Relaxed structures: P4/mmm NbIr(101) on R-3c Ga2O3(0001)

3 cells of NbIr(101) on 2 of Ga2O3(0001), with [10-1] along [1-210]; the film is strained by +3.9% and +0.9% in the plane and −2.3% along its normal. The learned potential PET-MAD placed the film on the substrate, for up to three pairs of terminations. DFT then relaxed up to 6 Å on each side of the interface, with the rest of the substrate held and the rest of the film rigid, and the same atoms of each slab alone.

The interface (32 Ga, 18 Ir, 18 Nb and 48 O atoms), relaxed in r2SCAN+rVV10:
116
Lattice="4.9855 0 0 0 8.6351 0 0 0 43.2" pbc="T T F"
Ga 0 2.878 6.798
Ga 2.492 7.196 6.798
O 1.554 0.06 6.933
O 4.154 1.317 6.933
O 1.766 2.94 6.932
O 4.047 4.377 6.933
O 1.662 5.634 6.933
O 4.259 7.258 6.932
Ga 2.492 1.438 7.822
Ga 4.984 5.756 7.822
Ga 4.985 0 8.175
Ga 2.492 4.318 8.175
O 3.268 0.106 9.172
O 0.952 1.434 9.173
O 3.258 2.776 9.172
O 0.775 4.424 9.172
O 3.445 5.751 9.173
O 0.765 7.094 9.172
Ga 4.985 2.879 10.028
Ga 2.492 7.196 10.028
Ga 2.493 1.44 10.591
Ga 0 5.757 10.591
O 4.229 1.568 11.422
O 1.513 2.878 11.422
O 4.229 4.188 11.422
O 1.736 5.886 11.422
O 4.005 7.196 11.422
O 1.736 8.506 11.422
Ga 0 0 12.247
Ga 2.493 4.318 12.247
Ga 0 2.878 12.835
Ga 2.493 7.196 12.835
O 3.473 0 13.659
O 0.756 1.31 13.659
O 3.249 3.008 13.659
O 0.98 4.318 13.659
O 3.249 5.628 13.659
O 0.756 7.325 13.659
Ga 2.493 1.439 14.484
Ga 0 5.757 14.484
Ga 0 0 15.072
Ga 2.493 4.318 15.072
O 1.736 0.129 15.896
O 4.005 1.439 15.896
O 1.736 2.749 15.896
O 4.229 4.447 15.896
O 1.513 5.757 15.896
O 4.229 7.067 15.896
Ga 0 2.878 16.72
Ga 2.493 7.196 16.72
Ga 2.493 1.439 17.309
Ga 0 5.757 17.309
O 0.742 1.572 18.137
O 3.482 2.884 18.145
O 0.747 4.191 18.144
O 3.256 5.877 18.113
O 0.985 7.186 18.106
O 3.272 8.511 18.107
Ga 0.015 8.612 18.925
Ga 2.488 4.324 18.953
Ga 2.505 7.201 19.514
Ga 0.01 2.887 19.568
O 1.519 0.011 20.267
O 1.787 3.011 20.333
O 1.806 5.641 20.325
O 4.138 1.346 20.417
O 4.044 4.349 20.442
O 4.194 7.323 20.361
Ga 2.401 1.422 21.177
Ga 0.12 5.76 21.235
Ga 4.876 0.043 21.729
Ga 2.63 4.363 21.805
O 0.981 1.425 22.39
O 0.891 4.438 22.429
O 0.699 7.149 22.354
O 3.325 0.128 22.861
O 3.352 5.756 22.936
O 3.394 2.965 22.951
Ga 0.399 2.909 23.309
Ga 2.211 7.249 23.286
Nb 3.294 2.945 24.994
Nb 3.495 0.189 25.081
Nb 3.54 5.712 25.073
Ir 0.945 1.517 25.4
Ir 0.95 4.385 25.401
Ir 0.77 7.276 25.398
Ir 3.465 1.519 27.401
Ir 3.465 4.376 27.401
Ir 3.509 7.268 27.36
Nb 1.041 0.042 27.593
Nb 1.002 2.951 27.568
Nb 1.046 5.847 27.592
Nb 4.261 0.071 29.754
Ir 1.768 1.51 29.754
Nb 4.261 2.949 29.754
Ir 1.768 4.388 29.754
Nb 4.261 5.828 29.754
Ir 1.768 7.267 29.754
Nb 2.498 0.071 31.995
Ir 0.005 1.51 31.995
Nb 2.498 2.949 31.995
Ir 0.005 4.388 31.995
Nb 2.498 5.828 31.995
Ir 0.005 7.267 31.995
Nb 0.695 0.066 34.209
Nb 0.695 2.945 34.209
Nb 0.695 5.823 34.209
Ir 3.245 1.509 34.328
Ir 3.245 4.387 34.328
Ir 3.245 7.265 34.328
Ir 0.482 1.504 36.416
Ir 0.482 4.382 36.416
Ir 0.482 7.261 36.416
Nb 2.982 0.073 36.521
Nb 2.982 2.952 36.521
Nb 2.982 5.83 36.521

The strained slab of P4/mmm NbIr(101) alone (18 Ir and 18 Nb atoms), relaxed in r2SCAN+rVV10:
36
Lattice="4.9855 0 0 0 8.6351 0 0 0 25.6" pbc="T T F"
Nb 4.071 0.035 7.132
Nb 4.071 2.914 7.132
Nb 4.071 5.792 7.132
Ir 1.647 1.456 7.29
Ir 1.647 4.335 7.29
Ir 1.646 7.213 7.29
Ir 3.82 1.469 9.35
Ir 3.82 4.348 9.35
Ir 3.82 7.226 9.35
Nb 1.341 0.026 9.463
Nb 1.341 2.905 9.463
Nb 1.341 5.783 9.463
Nb 4.593 0.028 11.675
Ir 2.1 1.467 11.675
Nb 4.593 2.906 11.675
Ir 2.1 4.345 11.675
Nb 4.593 5.785 11.675
Ir 2.1 7.224 11.675
Nb 2.83 0.028 13.916
Ir 0.337 1.467 13.916
Nb 2.83 2.906 13.916
Ir 0.337 4.345 13.916
Nb 2.83 5.785 13.916
Ir 0.337 7.224 13.916
Nb 1.027 0.023 16.13
Nb 1.027 2.902 16.13
Nb 1.027 5.78 16.13
Ir 3.576 1.466 16.249
Ir 3.576 4.344 16.249
Ir 3.576 7.222 16.249
Ir 0.814 1.461 18.337
Ir 0.814 4.339 18.337
Ir 0.814 7.218 18.337
Nb 3.313 0.03 18.442
Nb 3.313 2.909 18.442
Nb 3.313 5.787 18.442
